Relaxed crystal structures

TlAlGe2O6 (I41/a), relaxed in r2SCAN:
{"group": "I4_1/a", "origin": 2, "cell": {"a": 13.43, "c": 14.405}, "sites": [["Tl", "16f", 0.3738, 0.3601, 0.1115], ["Ge", "16f", 0.0527, 0.3957, 0.1733], ["Al", "16f", 0.1628, 0.6136, 0.1306], ["Ge", "16f", 0.3919, 0.6408, 0.0833], ["O", "16f", 0.1285, 0.3248, 0.0996], ["O", "16f", 0.0782, 0.5177, 0.1473], ["O", "16f", 0.1473, 0.6914, 0.2283], ["O", "16f", 0.1165, 0.6856, 0.0393], ["O", "16f", 0.286, 0.5753, 0.1145], ["O", "16f", 0.479, 0.6191, 0.1732]]}

TlGe2BO6 (I41/a), relaxed in r2SCAN:
{"group": "I4_1/a", "origin": 2, "cell": {"a": 12.865, "c": 13.497}, "sites": [["Tl", "16f", 0.3732, 0.3658, 0.1206], ["Ge", "16f", 0.0639, 0.4, 0.1754], ["B", "16f", 0.159, 0.6135, 0.1313], ["Ge", "16f", 0.3771, 0.643, 0.0807], ["O", "16f", 0.1349, 0.3208, 0.095], ["O", "16f", 0.0855, 0.527, 0.1431], ["O", "16f", 0.1523, 0.6801, 0.2203], ["O", "16f", 0.1181, 0.6781, 0.0496], ["O", "16f", 0.2649, 0.5761, 0.1135], ["O", "16f", 0.4699, 0.6126, 0.1737]]}

AgGeSbO5 (Pna21), relaxed in r2SCAN:
{"group": "Pna2_1", "cell": {"a": 12.976, "b": 6.469, "c": 10.752}, "sites": [["Ag", "4a", 0.3291, 0.8109, 0.675], ["Ag", "4a", 0.1156, 0.7379, 0.8568], ["Sb", "4a", 0.3861, 0.5415, -0.0526], ["Sb", "4a", 0.2223, 0.2868, 0.7241], ["Ge", "4a", 0.4795, 0.3149, 0.6923], ["Ge", "4a", 0.1877, 0.5484, 0.4595], ["O", "4a", 0.4726, 0.5312, 0.792], ["O", "4a", 0.4838, 0.3998, 0.5371], ["O", "4a", 0.365, 0.1754, 0.7091], ["O", "4a", 0.5761, 0.135, 0.7305], ["O", "4a", 0.2443, 1.0022, 0.3502], ["O", "4a", 0.1915, 0.0668, 0.6029], ["O", "4a", 0.1195, 0.3367, 0.4033], ["O", "4a", 0.0979, 0.7456, 0.4768], ["O", "4a", 0.2938, 0.5855, 0.3602], ["O", "4a", 0.2518, 0.5054, 0.6012]]}

SrPb2Ge2O7 (R-3c), relaxed in r2SCAN:
{"group": "R-3c", "cell": {"a": 10.273, "c": 40.341}, "sites": [["Pb", "36f", -0.0091, 0.2574, 0.0383], ["Sr", "12c", 0, 0, 0.1606], ["Sr", "6a", 0, 0, 0.25], ["Ge", "36f", 0.3802, 0.386, 0.0453], ["O", "18e", 0.3909, 0, 0.25], ["O", "36f", 0.4769, 0.2889, 0.0416], ["O", "36f", 0.4922, 0.5813, 0.0413], ["O", "36f", 0.2379, 0.3292, 0.0151]]}

TlAlGeSiO6 (I41/a), relaxed in r2SCAN:
{"group": "I4_1/a", "origin": 2, "cell": {"a": 13.23, "c": 14.158}, "sites": [["Tl", "16f", 0.3746, 0.3602, 0.1226], ["Si", "16f", 0.0541, 0.392, 0.1677], ["Al", "16f", 0.1616, 0.607, 0.1232], ["Ge", "16f", 0.3922, 0.638, 0.0806], ["O", "16f", 0.1221, 0.3157, 0.1033], ["O", "16f", 0.081, 0.5053, 0.1378], ["O", "16f", 0.1433, 0.6889, 0.2203], ["O", "16f", 0.1205, 0.6793, 0.0283], ["O", "16f", 0.2872, 0.5672, 0.1112], ["O", "16f", 0.481, 0.6142, 0.1709]]}

TlGaGeSiO6 (I41/a), relaxed in r2SCAN:
{"group": "I4_1/a", "origin": 2, "cell": {"a": 13.288, "c": 14.3}, "sites": [["Tl", "16f", 0.3753, 0.3565, 0.1259], ["Si", "16f", 0.0517, 0.3912, 0.168], ["Ga", "16f", 0.1646, 0.6068, 0.1232], ["Ge", "16f", 0.3961, 0.6356, 0.0805], ["O", "16f", 0.1203, 0.3174, 0.1028], ["O", "16f", 0.0752, 0.5056, 0.1403], ["O", "16f", 0.1444, 0.6948, 0.2215], ["O", "16f", 0.1164, 0.6823, 0.0272], ["O", "16f", 0.2931, 0.5609, 0.1091], ["O", "16f", 0.4851, 0.6136, 0.1697]]}

TlAlGeSiO6 (I41/a), relaxed in r2SCAN:
{"group": "I4_1/a", "origin": 2, "cell": {"a": 13.385, "c": 14.084}, "sites": [["Tl", "16f", 0.3716, 0.3643, 0.1071], ["Ge", "16f", 0.0556, 0.4005, 0.1718], ["Al", "16f", 0.1717, 0.6177, 0.1352], ["Si", "16f", 0.3971, 0.6431, 0.0891], ["O", "16f", 0.1376, 0.3191, 0.1139], ["O", "16f", 0.0902, 0.5175, 0.1352], ["O", "16f", 0.147, 0.6862, 0.2384], ["O", "16f", 0.1333, 0.6974, 0.0434], ["O", "16f", 0.2983, 0.5862, 0.1259], ["O", "16f", 0.4857, 0.6264, 0.1683]]}

RbAlGeSiO6 (I41/a), relaxed in r2SCAN:
{"group": "I4_1/a", "origin": 2, "cell": {"a": 13.455, "c": 14.096}, "sites": [["Rb", "16f", 0.3651, 0.365, 0.1083], ["Ge", "16f", 0.0591, 0.3993, 0.1713], ["Al", "16f", 0.1731, 0.6165, 0.1351], ["Si", "16f", 0.3968, 0.6434, 0.0896], ["O", "16f", 0.1388, 0.3156, 0.1142], ["O", "16f", 0.0957, 0.5137, 0.1312], ["O", "16f", 0.1461, 0.6831, 0.2381], ["O", "16f", 0.1347, 0.6944, 0.0426], ["O", "16f", 0.2996, 0.5862, 0.1283], ["O", "16f", 0.4862, 0.6259, 0.1672]]}

Tl2GaGe2Si2BO12 (I-4), relaxed in r2SCAN:
{"group": "I-4", "cell": {"a": 12.958, "c": 13.78}, "sites": [["Tl", "8g", 0.3746, 0.1037, 0.0049], ["Tl", "8g", 0.6254, 0.3931, 0.7453], ["Si", "8g", 0.0581, 0.1387, 0.0462], ["Si", "8g", 0.9405, 0.3513, 0.7096], ["Ga", "8g", 0.1741, 0.3537, 0.0028], ["B", "8g", 0.8489, 0.1415, 0.7563], ["Ge", "8g", 0.3971, 0.3795, -0.0541], ["Ge", "8g", 0.6235, 0.1035, 0.7881], ["O", "8g", 0.1167, 0.0657, -0.0336], ["O", "8g", 0.076, 0.2559, 0.0174], ["O", "8g", 0.1614, 0.4335, 0.1114], ["O", "8g", 0.1293, 0.4355, -0.0947], ["O", "8g", 0.2989, 0.2949, -0.0223], ["O", "8g", 0.4943, 0.3518, 0.0304], ["O", "8g", 0.8686, 0.4377, 0.763], ["O", "8g", 0.9077, 0.2376, 0.7432], ["O", "8g", 0.8749, 0.0673, 0.6754], ["O", "8g", 0.8885, 0.0884, 0.8435], ["O", "8g", 0.7385, 0.165, 0.759], ["O", "8g", 0.5326, 0.1305, 0.6944]]}

Tl2GaGe3SiBO12 (I-4), relaxed in r2SCAN:
{"group": "I-4", "cell": {"a": 13.045, "c": 13.907}, "sites": [["Tl", "8g", 0.3733, 0.1079, -0.0003], ["Tl", "8g", 0.6255, 0.3977, 0.7512], ["Ge", "8g", 0.0596, 0.1405, 0.0508], ["Si", "8g", 0.9386, 0.3553, 0.7067], ["Ga", "8g", 0.1708, 0.3609, 0.0043], ["B", "8g", 0.8465, 0.1456, 0.751], ["Ge", "8g", 0.3939, 0.3814, -0.0518], ["Ge", "8g", 0.6218, 0.1023, 0.7887], ["O", "8g", 0.1153, 0.0735, -0.046], ["O", "8g", 0.0693, 0.2677, 0.0237], ["O", "8g", 0.1603, 0.4381, 0.1134], ["O", "8g", 0.1235, 0.4402, -0.0927], ["O", "8g", 0.2943, 0.3009, -0.0182], ["O", "8g", 0.4908, 0.3536, 0.0321], ["O", "8g", 0.8672, 0.4422, 0.7583], ["O", "8g", 0.8988, 0.2427, 0.7324], ["O", "8g", 0.87, 0.0705, 0.6715], ["O", "8g", 0.8977, 0.0974, 0.8356], ["O", "8g", 0.7366, 0.1637, 0.7621], ["O", "8g", 0.5329, 0.1289, 0.6945]]}

Tl2AlGe4BO12 (I-4), relaxed in r2SCAN:
{"group": "I-4", "cell": {"a": 13.115, "c": 13.961}, "sites": [["Tl", "8g", 0.3721, 0.1111, -0.005], ["Tl", "8g", 0.6249, 0.3902, 0.7558], ["Ge", "8g", 0.056, 0.143, 0.0532], ["Ge", "8g", 0.9392, 0.3474, 0.7046], ["Al", "8g", 0.1678, 0.36, 0.0089], ["B", "8g", 0.845, 0.1329, 0.7467], ["Ge", "8g", 0.3921, 0.385, -0.0484], ["Ge", "8g", 0.623, 0.1015, 0.7877], ["O", "8g", 0.1227, 0.0754, -0.0353], ["O", "8g", 0.0753, 0.2681, 0.0259], ["O", "8g", 0.1583, 0.4331, 0.1131], ["O", "8g", 0.1235, 0.4357, -0.0845], ["O", "8g", 0.2888, 0.3112, -0.0149], ["O", "8g", 0.4842, 0.3596, 0.0405], ["O", "8g", 0.8605, 0.4296, 0.7699], ["O", "8g", 0.9109, 0.2233, 0.7347], ["O", "8g", 0.8602, 0.0634, 0.663], ["O", "8g", 0.8895, 0.0737, 0.8277], ["O", "8g", 0.7378, 0.1612, 0.7591], ["O", "8g", 0.5332, 0.1286, 0.6951]]}

Tl2AlGe3SiBO12 (I-4), relaxed in r2SCAN:
{"group": "I-4", "cell": {"a": 13.013, "c": 13.849}, "sites": [["Tl", "8g", 0.3713, 0.1126, -0.0014], ["Tl", "8g", 0.624, 0.396, 0.7528], ["Ge", "8g", 0.0594, 0.1423, 0.0507], ["Si", "8g", 0.9388, 0.3545, 0.7069], ["Al", "8g", 0.1656, 0.3622, 0.0039], ["B", "8g", 0.8452, 0.1454, 0.7504], ["Ge", "8g", 0.3896, 0.3845, -0.0499], ["Ge", "8g", 0.6214, 0.1033, 0.7898], ["O", "8g", 0.1183, 0.074, -0.0439], ["O", "8g", 0.073, 0.2686, 0.0212], ["O", "8g", 0.1556, 0.4368, 0.1085], ["O", "8g", 0.1264, 0.4374, -0.0923], ["O", "8g", 0.2869, 0.3091, -0.0151], ["O", "8g", 0.4844, 0.3563, 0.0368], ["O", "8g", 0.8676, 0.4412, 0.7596], ["O", "8g", 0.9008, 0.2416, 0.7352], ["O", "8g", 0.8655, 0.0721, 0.6686], ["O", "8g", 0.8946, 0.0919, 0.8336], ["O", "8g", 0.7355, 0.1665, 0.7627], ["O", "8g", 0.5324, 0.1312, 0.6959]]}

Tl2GaGe2Si2BO12 (I41), relaxed in r2SCAN:
{"group": "I4_1", "cell": {"a": 12.959, "c": 13.761}, "sites": [["Tl", "8b", 0.8818, 0.1096, 0.001], ["Tl", "8b", 0.135, 0.3953, 0.7417], ["Si", "8b", 0.5583, 0.1324, 0.0382], ["Si", "8b", 0.437, 0.3486, 0.7003], ["Ga", "8b", 0.662, 0.3614, 0.0005], ["B", "8b", 0.3356, 0.1482, 0.7533], ["Ge", "8b", 0.8966, 0.3945, -0.0369], ["Ge", "8b", 0.1214, 0.1204, 0.8048], ["O", "8b", 0.63, 0.0615, -0.0347], ["O", "8b", 0.5801, 0.2513, 0.0198], ["O", "8b", 0.6321, 0.4509, 0.1008], ["O", "8b", 0.5984, 0.4253, -0.1006], ["O", "8b", 0.7928, 0.314, -0.0127], ["O", "8b", 0.9841, 0.3673, 0.0579], ["O", "8b", 0.3807, 0.4352, 0.7666], ["O", "8b", 0.4076, 0.2355, 0.7386], ["O", "8b", 0.3423, 0.0773, 0.6688], ["O", "8b", 0.3691, 0.0861, 0.837], ["O", "8b", 0.2299, 0.1878, 0.7662], ["O", "8b", 0.0239, 0.1477, 0.7185]]}

Tl2GaGe2Si2BO12 (C2/c), relaxed in r2SCAN:
{"group": "I2/a", "cell": {"a": 12.865, "b": 13.85, "c": 13.031, "beta": 88.01}, "sites": [["Tl", "8f", 0.3561, 0.1271, 0.3769], ["Tl", "8f", 0.6194, 0.3709, 0.3809], ["Si", "8f", 0.3918, 0.1779, 0.0572], ["Si", "8f", 0.3064, 0.4075, 0.3537], ["Ga", "8f", 0.6069, 0.1233, 0.1563], ["B", "8f", 0.4125, 0.3717, 0.146], ["Ge", "8f", 0.6376, 0.0696, 0.3835], ["Ge", "8f", 0.6366, 0.3397, 0.1114], ["O", "8f", 0.3186, 0.1139, 0.1358], ["O", "8f", 0.5084, 0.1384, 0.0621], ["O", "8f", 0.692, 0.2291, 0.1408], ["O", "8f", 0.6801, 0.0184, 0.1137], ["O", "8f", 0.5589, 0.112, 0.288], ["O", "8f", 0.6178, 0.1576, 0.4789], ["O", "8f", 0.3599, 0.3354, 0.4371], ["O", "8f", 0.3447, 0.3825, 0.2386], ["O", "8f", 0.3994, 0.4556, 0.0755], ["O", "8f", 0.3785, 0.2901, 0.0842], ["O", "8f", 0.5207, 0.3622, 0.1801], ["O", "8f", 0.7261, 0.4305, 0.1479]]}
